Relaxed structures: Fm-3m Ag(111) on P63/mmc CuS(0001)

7 cells of Ag(111) on 4 of CuS(0001), with [3-1-2] along [11-20]; the film is strained by −1.7% and −1.7% in the plane and +1.5% along its normal. The learned potential PET-MAD placed the film on the substrate, for up to three pairs of terminations. DFT then relaxed up to 6 Å on each side of the interface, with the rest of the substrate held and the rest of the film rigid, and the same atoms of each slab alone.

The interface (Ag35Cu24S24), relaxed in r2SCAN+rVV10:
83
Lattice="7.5099 0 0 -3.755 6.5038 0 0 0 40.32" pbc="T T F"
Cu -0.025 2.156 7.387
Cu 3.73 2.156 7.387
Cu -1.903 5.407 7.387
Cu 1.852 5.407 7.387
S 1.853 3.238 7.585
S 5.609 3.238 7.585
S -0.024 6.49 7.585
S 3.731 6.49 7.585
S 3.732 0.001 9.772
S 7.487 0.001 9.772
S 1.854 3.253 9.772
S 5.609 3.253 9.772
Cu 1.853 1.084 10.459
Cu 5.608 1.084 10.459
Cu -0.024 4.336 10.459
Cu 3.731 4.336 10.459
S 1.878 1.084 12.767
S 5.632 1.084 12.767
Cu 0 2.168 12.767
Cu 3.755 2.168 12.767
S 0 4.336 12.767
S 3.755 4.336 12.767
Cu -1.877 5.42 12.767
Cu 1.878 5.42 12.767
Cu 1.878 1.084 15.09
Cu 5.632 1.084 15.09
Cu 0 4.336 15.09
Cu 3.755 4.336 15.09
S 0 0 15.785
S 3.755 0 15.785
S -1.878 3.252 15.785
S 1.877 3.252 15.785
S 0.002 0.002 17.884
S 3.753 0.002 17.884
S 5.63 3.248 17.885
S 1.873 3.256 17.885
Cu -0.003 2.169 18.569
Cu 3.746 2.171 18.561
Cu -1.877 5.417 18.552
Cu 1.876 5.427 18.558
S -1.872 5.399 20.843
S 3.762 2.135 20.856
S 0.017 2.173 20.866
Cu 3.767 4.301 20.858
S 1.9 5.415 20.85
Cu 1.876 1.055 21.058
Cu 5.659 1.083 21.059
Cu 0.026 4.341 21.065
Ag 0.466 0.619 23.416
Ag 5.839 2.482 23.43
Ag 1.012 3.396 23.442
Ag -1.15 5.272 23.439
Ag 1.545 6.173 23.439
Ag 3.17 1.557 23.451
Ag 3.691 4.335 23.503
Ag 6.375 0.922 25.794
Ag 1.552 1.856 25.799
Ag 4.24 2.784 25.817
Ag -0.605 3.717 25.798
Ag 2.077 4.635 25.816
Ag -2.748 5.585 25.812
Ag -0.06 6.499 25.799
Ag 2.095 0.294 28.189
Ag 4.778 1.223 28.189
Ag -0.05 2.152 28.189
Ag 2.632 3.081 28.189
Ag -2.196 4.01 28.189
Ag 0.486 4.939 28.189
Ag 3.168 5.868 28.189
Ag 0.491 0.602 30.573
Ag 3.173 1.531 30.573
Ag 5.855 2.461 30.573
Ag 1.028 3.39 30.573
Ag 3.71 4.319 30.573
Ag -1.118 5.248 30.573
Ag 1.564 6.177 30.573
Ag 6.39 0.913 32.969
Ag 1.562 1.843 32.969
Ag 4.244 2.772 32.969
Ag -0.584 3.701 32.969
Ag 2.098 4.63 32.969
Ag -2.73 5.559 32.969
Ag -0.048 6.488 32.969

The strained slab of Fm-3m Ag(111) alone (Ag35), relaxed in r2SCAN+rVV10:
35
Lattice="7.5099 0 0 -3.755 6.5038 0 0 0 23.04" pbc="T T F"
Ag 0.472 0.606 6.738
Ag 3.156 1.535 6.74
Ag 5.837 2.465 6.738
Ag 1.01 3.392 6.739
Ag 3.69 4.322 6.743
Ag -1.134 5.252 6.741
Ag 1.545 6.18 6.739
Ag 6.372 0.919 9.141
Ag 1.543 1.845 9.14
Ag 4.225 2.774 9.143
Ag -0.603 3.705 9.143
Ag 2.081 4.633 9.145
Ag -2.748 5.562 9.142
Ag -0.065 6.492 9.143
Ag 2.081 0.304 11.522
Ag 4.763 1.234 11.522
Ag -0.065 2.163 11.522
Ag 2.618 3.092 11.522
Ag -2.21 4.021 11.522
Ag 0.472 4.95 11.522
Ag 3.154 5.879 11.522
Ag 0.477 0.613 13.905
Ag 3.159 1.542 13.905
Ag 5.841 2.471 13.905
Ag 1.013 3.4 13.905
Ag 3.695 4.33 13.905
Ag -1.132 5.259 13.905
Ag 1.55 6.188 13.905
Ag 6.375 0.924 16.302
Ag 1.547 1.853 16.302
Ag 4.23 2.782 16.302
Ag -0.598 3.712 16.302
Ag 2.084 4.641 16.302
Ag -2.744 5.57 16.302
Ag -0.062 6.499 16.302

The interface (Ag35Cu24S24), relaxed in r2SCAN+rVV10:
83
Lattice="7.5099 0 0 -3.755 6.5038 0 0 0 40.32" pbc="T T F"
S 1.871 1.079 7.297
S 5.627 1.079 7.297
Cu -0.006 2.163 7.282
Cu 3.749 2.163 7.282
S -0.006 4.331 7.297
S 3.749 4.331 7.297
Cu -1.883 5.415 7.282
Cu 1.872 5.415 7.282
Cu 1.881 1.081 9.572
Cu 5.636 1.081 9.572
Cu 0.003 4.333 9.572
Cu 3.758 4.333 9.572
S -1.876 3.248 10.313
S 1.879 3.248 10.313
S -3.753 6.5 10.313
S 0.002 6.5 10.313
S 0 0 12.41
S 3.755 0 12.41
S -1.878 3.252 12.41
S 1.877 3.252 12.41
Cu 0 2.168 13.105
Cu 3.755 2.168 13.105
Cu -1.877 5.42 13.105
Cu 1.878 5.42 13.105
Cu 1.878 1.084 15.428
Cu 5.632 1.084 15.428
S 0 2.168 15.428
S 3.755 2.168 15.428
Cu 0 4.336 15.428
Cu 3.755 4.336 15.428
S -1.877 5.42 15.428
S 1.878 5.42 15.428
Cu 0.021 2.181 17.762
Cu 3.767 2.209 17.756
Cu -1.888 5.442 17.757
Cu 1.876 5.416 17.755
S 3.758 0.027 18.378
S 7.494 0.01 18.434
S -1.856 3.274 18.429
S 1.889 3.263 18.472
S 3.737 0.062 20.526
S -1.806 3.28 20.581
S 1.902 3.256 20.637
S 3.697 6.478 20.591
Cu 1.817 1.044 21.104
Cu 5.59 1.119 21.215
Cu 3.83 4.307 21.23
Cu 0.058 4.438 21.159
Ag 4.69 2.637 23.412
Ag -2.247 5.426 23.364
Ag 0.421 6.347 23.406
Ag 6.882 0.773 23.513
Ag 2.533 4.508 23.525
Ag 2.038 1.718 23.602
Ag -0.135 3.535 23.59
Ag 5.231 1.086 25.847
Ag 2.561 0.135 25.875
Ag 0.407 2.008 25.932
Ag 3.1 2.95 25.906
Ag -1.754 3.871 25.882
Ag 0.946 4.809 25.895
Ag 3.639 5.731 25.879
Ag 0.942 0.446 28.269
Ag 3.624 1.375 28.269
Ag -1.204 2.304 28.269
Ag 1.478 3.233 28.269
Ag 4.16 4.163 28.269
Ag -0.668 5.092 28.269
Ag 2.014 6.021 28.269
Ag 6.847 0.755 30.653
Ag 2.019 1.684 30.653
Ag 4.701 2.613 30.653
Ag -0.126 3.542 30.653
Ag 2.556 4.471 30.653
Ag -2.272 5.4 30.653
Ag 0.41 6.33 30.653
Ag 2.553 0.137 33.049
Ag 5.236 1.066 33.049
Ag 0.408 1.995 33.049
Ag 3.09 2.924 33.049
Ag -1.738 3.853 33.049
Ag 0.944 4.782 33.049
Ag 3.626 5.711 33.049
